Relaxed surfaces of Sr2Os2O7 (Fd-3m)

Miller indices refer to the conventional cell with roughly a = 10.5 Å. A slab's termination, or an adsorbate's site, needn't be the most stable one. Unless it was free, the lattice is the bulk crystal's, which may come from another functional.

A (111) slab (56 O, 16 Os and 16 Sr atoms, net moment 0.7 μB), relaxed in r2SCAN with the first 36 atoms held:
88
Lattice="7.4005 0 0 0 12.822 0 0 0 26.032" pbc="T T F"
O 2.268 0.834 11.46
O 5.064 0.794 11.516
O 0 4.822 11.501
O 1.364 7.205 11.516
O 5.968 7.245 11.46
O 3.7 11.233 11.501
Sr 0.021 2.144 11.874
Os 3.709 2.144 11.874
Os 5.55 5.344 11.881
Os 1.85 5.354 11.867
Os 0.008 8.555 11.874
Sr 3.721 8.555 11.874
Os 1.85 11.755 11.881
Os 5.55 11.765 11.867
O 5.064 3.493 12.233
O 3.7 5.877 12.247
O 1.364 9.904 12.233
O 0 12.288 12.247
O 2.268 3.453 12.289
O 5.968 9.864 12.289
O 6.036 5.631 13.743
O 2.336 12.042 13.743
O 3.7 1.603 13.758
O 1.433 5.591 13.799
O 0 8.015 13.758
O 5.133 12.002 13.799
O 0 2.145 14.14
O 3.7 8.556 14.14
Os 3.692 0.008 14.896
Sr 7.38 0.008 14.896
Sr 1.85 3.226 14.879
Sr 5.55 3.201 14.913
Sr 3.679 6.419 14.896
Os 7.392 6.419 14.896
Sr 1.85 9.612 14.913
Sr 5.55 9.637 14.879
O 3.668 0.047 7.874
O 2.333 3.534 7.905
O 3.681 5.825 7.945
O 7.375 6.46 7.873
O 6.03 9.949 7.914
O 7.383 12.235 7.938
O 5.054 3.468 7.969
O 1.356 9.882 7.966
Sr 5.528 1.007 8.759
Sr 1.859 1.07 8.784
Sr 0.008 4.335 8.79
Os 3.715 4.252 8.786
Sr 1.826 7.42 8.763
Sr 5.56 7.48 8.788
Os 0.019 10.663 8.785
Sr 3.71 10.747 8.794
O 7.359 2.145 9.522
O 3.656 8.556 9.522
O 3.67 2.667 10.027
O 2.304 5.056 10.023
O 5.133 5.146 9.999
O 7.371 9.076 10.026
O 6.003 11.47 10.022
O 1.423 11.559 9.999
O 2.247 0.807 15.946
O 3.706 4.285 15.931
O 7.397 4.751 15.947
O 5.962 7.246 15.94
O 0.005 10.698 15.931
O 5.12 0.824 15.984
O 1.424 7.234 15.98
O 3.666 11.16 15.95
O 0.013 0.631 17.792
Os 1.913 1.122 17.818
Os 5.533 1.125 17.844
O 1.385 2.986 17.819
Os 0.018 4.394 17.844
O 3.711 7.038 17.807
Os 1.825 7.535 17.843
Os 5.603 7.525 17.819
O 5.075 9.41 17.819
Os 3.725 10.805 17.835
O 5.991 3.031 17.905
O 2.289 9.44 17.894
Sr 3.711 4.344 18.131
Sr 0.021 10.755 18.132
O 3.714 1.676 18.193
O 1.374 5.682 18.213
O 5.984 5.654 18.188
O 0.006 8.086 18.188
O 5.08 12.092 18.21
O 2.286 12.066 18.256

A (110) slab (56 O, 16 Os and 16 Sr atoms), relaxed in r2SCAN:
88
Lattice="7.4005 0 0 0 10.4708 0 0 0 31.1732" pbc="T T F"
O 2.545 10.165 7.078
O 5.15 9.5 7.737
Sr 0.036 0.335 8.041
Os 3.76 0.049 8.278
O 5.079 1.459 8.656
O 2.322 1.318 8.901
O 0.132 9.273 9.623
Sr 5.611 7.762 9.663
O 3.758 6.497 9.768
O 7.382 2.108 9.916
Sr 1.854 7.672 10.036
O 3.769 9.755 10.023
Os 5.48 2.517 10.244
O 7.386 5.965 10.16
Os 1.878 2.505 10.274
O 3.686 3.102 10.364
O 6.03 3.925 11.421
O 1.428 3.986 11.416
O 5.182 1.125 11.481
O 2.223 1.189 11.579
Sr 3.721 5.282 11.76
Sr 0.012 10.253 11.837
Os 7.362 5.262 11.861
Os 3.702 10.373 11.934
O 1.455 6.498 12.323
O 2.279 9.032 12.269
O 5.128 9.069 12.317
O 6.011 6.517 12.389
O 0.013 1.204 13.626
O 3.708 3.924 13.649
O 3.706 0.568 13.731
Os 5.533 7.802 13.732
O 0.001 8.442 13.74
Sr 1.831 2.614 13.771
Sr 5.562 2.578 13.786
O 0.002 4.554 13.763
O 3.701 7.17 13.759
Os 1.846 7.795 13.758
O 1.376 6.5 15.143
O 2.326 9.117 15.103
O 5.967 6.494 15.2
O 5.143 9.115 15.167
Os 0.005 5.183 15.578
Sr 3.724 5.191 15.586
Os 3.696 10.419 15.595
Sr 7.377 10.427 15.588
O 2.324 1.265 16.031
O 5.133 1.259 15.973
O 5.958 3.879 16.006
O 1.374 3.881 16.071
O 0 1.934 17.414
Os 1.854 2.56 17.415
Os 5.568 2.566 17.442
O 3.7 3.206 17.434
O 7.395 5.803 17.442
Sr 1.869 7.85 17.402
Sr 5.538 7.813 17.387
O 3.699 9.789 17.411
O 3.687 6.439 17.548
O 7.393 9.16 17.524
O 2.245 1.263 18.85
O 5.09 1.282 18.784
O 1.421 3.797 18.904
O 5.973 3.834 18.856
Os 7.399 5.138 19.24
Os 3.738 0.027 19.312
Sr 3.688 5.017 19.336
Sr 7.38 0.047 19.414
O 1.478 6.424 19.594
O 5.919 6.361 19.692
O 2.272 9.221 19.757
O 5.071 9.161 19.752
O 0.014 8.338 20.81
Os 1.822 7.74 20.899
Os 5.62 7.752 20.929
O 3.715 0.729 21.013
Sr 1.846 2.437 21.137
O 7.332 4.52 21.15
O 3.719 7.344 21.257
O 7.343 1.262 21.405
Sr 5.489 2.526 21.51
O 3.568 4.037 21.551
O 1.378 6.554 22.272
O 6.022 6.694 22.517
Os 7.341 5.285 22.895
Sr 3.664 5.571 23.132
O 5.951 4.264 23.436
O 1.155 4.93 24.095

A (111) slab (56 O, 16 Os and 16 Sr atoms, net moment 2.8 μB), relaxed in r2SCAN with the first 32 atoms held:
88
Lattice="7.4005 0 0 0 12.822 0 0 0 27.4868" pbc="T T F"
Os 0.008 0.004 11.874
Sr 3.721 0.004 11.874
Os 1.85 3.205 11.881
Os 5.55 3.214 11.867
Sr 0.021 6.415 11.874
Os 3.709 6.415 11.874
Os 1.85 9.625 11.867
Os 5.55 9.616 11.881
O 1.364 1.353 12.233
O 0 3.737 12.247
O 5.064 7.764 12.233
O 3.7 10.148 12.247
O 5.968 1.314 12.289
O 2.268 7.725 12.289
O 2.336 3.491 13.743
O 6.036 9.902 13.743
O 5.133 3.451 13.799
O 3.7 5.875 13.758
O 1.433 9.862 13.799
O 0 12.286 13.758
O 3.7 0.005 14.14
O 0 6.416 14.14
Sr 1.85 1.062 14.913
Sr 5.55 1.086 14.879
Os 3.692 4.279 14.896
Sr 7.38 4.279 14.896
Sr 1.85 7.497 14.879
Sr 5.55 7.473 14.913
Sr 3.679 10.69 14.896
Os 7.392 10.69 14.896
O 0 2.143 15.651
O 3.7 8.554 15.651
O 6.41 2.672 7.657
O 3.608 4.309 7.833
O 1.394 1.338 7.889
O 2.337 7.808 7.858
O 3.683 10.11 7.935
O 7.398 10.702 7.88
O 5.031 7.718 7.971
Sr 3.696 2.224 8.694
Sr 1.861 11.733 8.686
Sr 5.471 5.255 8.787
Sr 1.966 5.475 8.843
Os 3.703 8.539 8.78
Sr 0.018 8.565 8.762
Os 0.095 2.081 8.883
Sr 5.576 11.587 8.86
O 3.775 0.06 9.454
O 7.353 6.339 9.475
O 0.002 0.479 9.944
O 1.418 3.007 9.926
O 3.674 6.935 10.018
O 2.318 9.309 10.018
O 5.159 9.396 9.989
O 6.031 2.909 10.055
O 2.254 5.1 11.437
O 5.971 11.535 11.446
O 3.691 2.68 11.463
O 5.067 5.07 11.482
O 0.002 9.089 11.479
O 1.382 11.486 11.482
O 3.684 2.581 15.904
O 2.205 5.114 15.887
O 7.354 9.032 15.915
O 5.937 11.487 15.929
O 1.421 11.501 15.969
O 4.993 5.051 16.147
O 0.026 4.776 17.593
O 5.973 7.275 17.551
Os 1.921 5.362 17.747
O 1.355 7.238 17.724
O 5.103 0.799 17.752
O 2.3 0.867 17.789
Os 3.749 2.221 17.792
Os 0.013 8.623 17.762
O 3.716 11.262 17.76
Os 1.837 11.759 17.825
Os 5.621 11.762 17.794
Sr 0.029 2.207 17.961
Os 5.562 5.372 17.979
Sr 3.739 8.547 17.965
O 2.325 3.504 18.097
O 1.381 9.901 18.173
O 5.983 9.883 18.224
O 0.023 12.314 18.169
O 5.14 3.414 18.266
O 3.627 5.984 18.267
O 5.821 5.575 19.667

A (111) slab (56 O, 16 Os and 16 Sr atoms, net moment 4.8 μB), relaxed in r2SCAN with the first 32 atoms held:
88
Lattice="7.4005 0 0 0 12.822 0 0 0 27.4868" pbc="T T F"
Os 0.008 0.004 11.874
Sr 3.721 0.004 11.874
Os 1.85 3.205 11.881
Os 5.55 3.214 11.867
Sr 0.021 6.415 11.874
Os 3.709 6.415 11.874
Os 1.85 9.625 11.867
Os 5.55 9.616 11.881
O 1.364 1.353 12.233
O 0 3.737 12.247
O 5.064 7.764 12.233
O 3.7 10.148 12.247
O 5.968 1.314 12.289
O 2.268 7.725 12.289
O 2.336 3.491 13.743
O 6.036 9.902 13.743
O 5.133 3.451 13.799
O 3.7 5.875 13.758
O 1.433 9.862 13.799
O 0 12.286 13.758
O 3.7 0.005 14.14
O 0 6.416 14.14
Sr 1.85 1.062 14.913
Sr 5.55 1.086 14.879
Os 3.692 4.279 14.896
Sr 7.38 4.279 14.896
Sr 1.85 7.497 14.879
Sr 5.55 7.473 14.913
Sr 3.679 10.69 14.896
Os 7.392 10.69 14.896
O 0 2.143 15.651
O 3.7 8.554 15.651
O 6.404 2.652 7.659
O 3.609 4.305 7.828
O 1.398 1.337 7.891
O 2.326 7.808 7.866
O 3.684 10.111 7.923
O 7.399 10.704 7.882
O 5.033 7.728 7.972
Sr 3.703 2.224 8.692
Sr 1.867 11.73 8.682
Sr 5.461 5.271 8.797
Sr 1.966 5.475 8.841
Os 3.696 8.542 8.78
Sr 0.014 8.565 8.761
Os 0.098 2.078 8.885
Sr 5.572 11.582 8.858
O 3.776 0.064 9.453
O 7.354 6.336 9.475
O 0.001 0.478 9.943
O 1.417 3.01 9.925
O 3.678 6.926 10.018
O 2.326 9.309 10.021
O 5.158 9.398 9.994
O 6.032 2.913 10.055
O 2.254 5.1 11.44
O 5.97 11.534 11.444
O 3.69 2.68 11.463
O 5.067 5.069 11.484
O 0.002 9.088 11.479
O 1.382 11.487 11.481
O 3.636 2.587 15.914
O 2.187 5.069 15.898
O 7.394 9.03 15.91
O 5.956 11.524 15.925
O 1.422 11.496 15.971
O 4.988 5.049 16.149
O 0.027 4.796 17.558
O 5.968 7.29 17.576
O 5.084 0.835 17.741
Os 1.921 5.38 17.739
O 1.369 7.232 17.731
O 2.283 0.873 17.776
Os 3.752 2.237 17.784
Os 0.002 8.634 17.777
O 3.707 11.273 17.786
Os 1.818 11.77 17.828
Os 5.6 11.764 17.795
Sr 0.034 2.219 17.966
Os 5.563 5.385 17.978
Sr 3.722 8.557 17.964
O 5.977 9.894 18.131
O 2.32 3.51 18.203
O 1.365 9.91 18.195
O 0.001 12.323 18.167
O 5.14 3.421 18.279
O 3.637 5.998 18.257
O 5.85 5.552 19.665

A (211) slab (84 O, 24 Os and 24 Sr atoms, net moment 2 μB), relaxed in r2SCAN with the first 46 atoms held:
132
Lattice="7.4005 0 0 0 18.1303 0 0 0 28.222" pbc="T T F"
O 0 5.67 11.974
O 0 10.202 11.974
O 5.064 4.174 12.221
O 2.336 17.771 12.221
O 2.268 4.118 12.26
O 5.133 17.715 12.26
Os 1.85 6.05 12.497
Os 5.55 6.036 12.506
Sr 1.85 15.091 12.514
Sr 5.55 15.125 12.489
O 5.968 7.968 12.743
O 1.433 12.501 12.743
O 1.364 7.912 12.782
O 6.036 12.445 12.782
O 3.7 1.884 13.029
O 3.7 6.416 13.029
Os 3.692 0 13.57
Sr 7.38 0 13.57
O 0 2.266 13.57
Os 0.008 9.065 13.57
Sr 3.721 9.065 13.57
O 0 15.864 13.57
O 3.7 11.714 14.111
O 3.7 16.247 14.111
O 1.433 5.629 14.397
O 6.036 5.685 14.358
O 1.364 10.218 14.358
O 5.968 10.162 14.397
Sr 1.85 3.039 14.626
Os 1.85 12.08 14.643
Os 5.55 12.094 14.634
Sr 5.55 3.005 14.651
O 2.336 0.359 14.919
O 5.133 0.415 14.88
O 2.268 14.013 14.88
O 5.064 13.957 14.919
O 0 7.928 15.166
O 0 12.46 15.166
O 3.7 3.778 15.707
Sr 3.679 6.044 15.707
Os 7.392 6.044 15.707
O 3.7 8.311 15.707
Sr 0.021 15.11 15.707
Os 3.709 15.11 15.707
O 0 4.161 16.248
O 0 17.759 16.248
O 2.318 11.441 7.124
O 5.051 11.417 7.135
O 2.373 5.433 8.109
O 5.023 5.449 8.114
O 7.393 12.147 8.114
Sr 1.96 2.902 8.385
Sr 5.416 2.929 8.377
Os 1.805 12.389 8.445
Os 5.584 12.37 8.442
O 1.514 14.238 8.44
O 5.879 14.227 8.457
O 1.569 0.509 8.601
O 5.905 0.495 8.609
O 3.704 7.75 8.902
O 3.694 12.785 8.912
O 7.386 3.612 9.027
Sr 7.366 6.038 9.1
O 0.002 8.312 9.116
Os 3.677 6.017 9.215
Sr 3.696 15.38 9.178
Os 7.388 15.131 9.419
O 3.692 4.045 9.837
O 3.719 17.816 9.929
O 1.37 16.323 10.045
O 5.975 16.293 10.023
O 1.543 11.657 10.145
O 5.86 11.683 10.153
Os 1.838 0.047 10.342
Os 5.557 0.079 10.327
Sr 1.831 8.975 10.272
Sr 5.564 8.96 10.303
O 2.289 6.347 10.64
O 5.168 6.341 10.609
O 2.246 1.983 10.665
O 5.117 1.961 10.666
O 7.384 0.445 10.927
O 0.055 13.913 10.86
O 3.701 14.489 11.239
Sr 0.01 3.072 11.43
O 3.682 9.814 11.353
Os 0.014 12.043 11.45
Os 3.702 3.03 11.49
Sr 3.702 12.136 11.494
O 5.103 11.617 16.495
O 2.304 11.702 16.5
O 2.272 16.186 16.544
O 5.065 16.246 16.536
Sr 1.751 9.108 16.614
Sr 5.575 9.127 16.731
Os 1.868 18.108 16.742
Os 5.564 18.127 16.79
O 5.935 1.923 16.984
O 1.403 6.509 17.001
O 5.952 6.547 16.956
O 1.376 1.828 17.18
O 3.699 0.394 17.404
O 3.72 14.002 17.355
Sr 3.648 2.973 17.838
Os 7.366 3.058 17.827
Sr 7.39 12.057 17.834
Os 3.662 12.122 17.9
O 0.036 14.345 18.009
O 0.071 9.638 18.323
O 3.586 10.076 18.413
O 5.89 4.077 18.499
O 1.379 4.235 18.566
O 3.676 5.5 18.596
O 1.433 17.546 18.639
O 6.072 17.809 18.615
Os 5.541 5.939 18.709
Os 1.776 6.082 18.843
Sr 5.474 15.095 18.917
O 2.298 12.443 19.038
O 5.077 12.414 18.993
Sr 2.025 15.046 18.957
O 7.298 6.388 19.33
Os 3.267 8.515 19.312
O 7.127 2.053 19.489
O 4.937 7.732 19.473
Os 0.332 0.364 19.817
Sr 7.145 8.636 20.244
O 3.759 15.949 20.219
Sr 4.077 18.077 20.206
O 2.048 7.487 20.263
O 1.837 0.944 20.636
O 6.81 17.635 21.028

A (100) slab (28 O, 8 Os and 8 Sr atoms, net moment 2 μB), relaxed in r2SCAN with the first 17 atoms held:
44
Lattice="7.4005 0 0 0 7.4005 0 0 0 25.8708" pbc="T T F"
O 1.85 3.7 10.98
Sr 3.7 0.021 11.627
Os 0 3.692 11.627
Os 3.7 3.709 11.627
Sr 0 7.38 11.627
O 5.55 3.7 12.273
O 5.55 0 12.935
O 0.486 2.336 12.935
O 3.283 2.268 12.935
O 0.418 5.133 12.935
O 3.214 5.064 12.935
O 1.85 0 13.598
Os 1.842 1.85 14.244
Sr 5.529 1.85 14.244
Os 1.859 5.55 14.244
Sr 5.571 5.55 14.244
O 1.85 3.7 14.89
O 7.027 1.51 7.841
O 4.106 5.886 7.765
O 5.499 3.696 8.508
Sr 1.781 1.919 9.044
Os 5.699 1.897 9.011
Sr 1.907 5.441 9.044
Os 5.324 5.508 9.038
O 5.497 0.021 9.575
O 1.857 7.37 10.04
O 7.021 5.084 10.248
O 4.051 2.316 10.278
O 7.099 2.225 10.438
O 4.108 5.207 10.448
O 3.389 5.94 15.412
O 0.425 1.401 15.496
O 3.268 1.458 15.584
O 0.556 6.027 15.571
O 5.577 3.71 15.811
O 5.478 7.365 16.148
Sr 3.632 3.727 16.791
Os 7.258 0.09 16.926
Sr 0.089 3.753 16.885
Os 3.469 7.228 16.872
O 1.843 0.295 17.5
O 6.866 1.503 17.911
O 7.111 6.066 17.946
O 3.9 5.947 18.011

A (110) slab (112 O, 32 Os and 32 Sr atoms), relaxed in r2SCAN:
176
Lattice="7.4005 0 0 0 20.9416 0 0 0 30.2428" pbc="T T F"
O 3.695 3.663 7.443
O 7.271 0.909 7.544
Sr 5.534 2.352 7.75
O 7.361 4.102 7.843
O 3.577 0.663 7.937
Sr 1.715 2.336 7.862
O 0.003 8.45 8.227
O 3.692 7.567 8.268
Os 1.844 7.966 8.314
Os 5.544 7.978 8.304
O 1.183 16.32 8.603
O 1.341 6.218 8.709
O 2.338 9.741 8.72
O 5.146 9.778 8.676
Sr 7.327 19.861 8.722
O 5.949 6.245 8.804
O 6.019 16.961 9.247
O 2.311 19.687 9.266
O 4.947 19.759 9.342
Os 0.017 5.017 9.432
Sr 3.693 5.152 9.412
Sr 0.015 10.788 9.477
Sr 3.679 15.536 9.47
Os 3.696 10.758 9.617
Os 3.624 20.884 9.592
Os 7.352 15.845 9.765
O 5.023 1.375 10.043
O 1.442 3.844 10.036
O 5.882 3.875 9.984
O 6.031 14.469 10.017
O 5.199 11.922 10.078
O 2.34 11.969 10.121
O 2.339 1.26 10.189
O 1.368 14.532 10.278
O 7.336 19.668 11.058
O 3.707 6.561 11.248
O 7.397 9.363 11.198
O 3.598 16.932 11.16
O 0.003 5.879 11.32
Os 5.529 2.595 11.421
O 3.708 9.82 11.406
Sr 5.456 18.366 11.445
O 7.382 2.082 11.476
Os 1.833 2.603 11.475
O 3.673 3.298 11.476
Sr 1.836 7.9 11.495
Sr 5.583 7.883 11.483
O 0.031 12.508 11.499
Os 1.861 13.207 11.509
Os 5.584 13.18 11.496
O 3.734 13.847 11.472
O 7.382 16.529 11.526
Sr 1.858 18.455 11.52
O 3.653 20.286 11.532
O 5.045 1.323 12.826
O 1.432 3.98 12.842
O 5.994 3.978 12.773
O 5.088 11.858 12.819
O 6.086 14.486 12.828
O 2.23 1.31 12.918
O 2.297 11.826 12.863
O 1.455 14.461 12.987
Sr 7.366 0.025 13.101
Sr 3.677 5.263 13.199
Os 7.378 5.279 13.172
Os 3.724 10.533 13.226
Os 3.686 0.027 13.336
Sr 0.036 10.52 13.265
Sr 3.677 15.798 13.275
Os 0.009 15.752 13.398
O 1.438 6.597 13.63
O 6.03 6.6 13.677
O 2.266 9.216 13.652
O 5.117 9.208 13.68
O 1.441 17.067 13.742
O 2.213 19.67 13.742
O 5.999 17.061 13.791
O 5.071 19.646 13.764
O 7.365 1.268 15.042
O 7.397 4.648 15.043
Sr 1.813 2.645 15.083
Sr 5.518 2.645 15.08
O 3.661 4.004 15.132
O 3.715 7.275 15.07
Os 1.86 7.9 15.076
Os 5.567 7.91 15.056
O 0.017 8.522 15.085
O 3.71 11.127 15.087
O 3.74 14.475 15.118
O 3.691 0.656 15.162
O 0.036 11.739 15.207
Sr 1.883 13.116 15.169
Sr 5.588 13.116 15.166
O 0.004 15.119 15.206
O 3.686 17.746 15.179
Os 1.834 18.381 15.193
Os 5.541 18.371 15.174
O 7.384 18.993 15.164
O 1.402 6.59 16.458
O 5.96 6.596 16.507
O 2.33 9.175 16.485
O 5.188 9.2 16.507
O 1.371 17.071 16.573
O 5.963 17.068 16.619
O 2.284 19.679 16.569
O 5.135 19.687 16.597
Os 7.392 5.281 16.851
Os 3.715 10.498 16.913
Sr 7.365 0.05 16.984
Os 3.677 0.062 17.023
Sr 3.724 5.327 16.974
Sr 3.724 15.734 17.05
Sr 0.035 10.496 17.148
Os 0.023 15.75 17.077
O 5.946 3.991 17.262
O 5.171 11.781 17.331
O 2.313 1.387 17.43
O 5.104 1.355 17.386
O 1.315 4.015 17.421
O 2.356 11.794 17.423
O 5.969 14.45 17.407
O 1.407 14.448 17.476
O 7.37 2.038 18.75
Os 5.54 2.736 18.74
O 0.019 6.058 18.723
Sr 5.543 7.984 18.73
O 3.748 9.815 18.717
Os 1.817 2.709 18.753
O 3.667 3.376 18.777
Sr 1.945 7.895 18.804
O 0.019 12.553 18.773
Os 1.872 13.066 18.828
Os 5.568 13.073 18.774
O 3.728 13.769 18.773
Sr 1.818 18.353 18.766
Sr 5.565 18.371 18.754
O 3.693 20.291 18.843
O 7.398 16.35 18.929
O 3.694 17.032 19.001
O 3.803 6.461 19.089
O 0.004 19.834 19.051
O 0.065 9.197 19.192
O 6.033 4.061 19.971
O 5.061 1.498 20.128
O 5.062 11.731 20.06
O 2.202 1.451 20.171
O 1.37 3.999 20.232
O 2.378 11.846 20.206
O 5.959 14.315 20.213
O 1.519 14.346 20.265
Os 0.048 5.375 20.484
Os 3.705 0.288 20.632
Os 3.777 10.413 20.658
Sr 7.386 0.318 20.773
Sr 3.722 5.065 20.779
Os 7.384 15.488 20.817
Sr 3.708 15.623 20.837
O 2.454 9.288 20.907
O 1.382 6.49 21.003
O 5.09 9.216 20.983
O 1.452 16.716 21.445
Sr 0.074 9.39 21.528
O 6.06 16.689 21.54
O 5.063 20.212 21.529
O 6.218 5.849 21.647
O 2.255 20.249 21.573
Os 1.857 18.449 21.945
Os 5.557 18.437 21.935
O 3.709 18.038 21.981
O 7.398 18.92 22.022
O 3.824 11.134 22.312
Sr 5.687 12.806 22.387
O 0.04 14.573 22.406
Sr 1.867 12.823 22.499
O 0.13 11.379 22.706
O 3.706 14.133 22.806
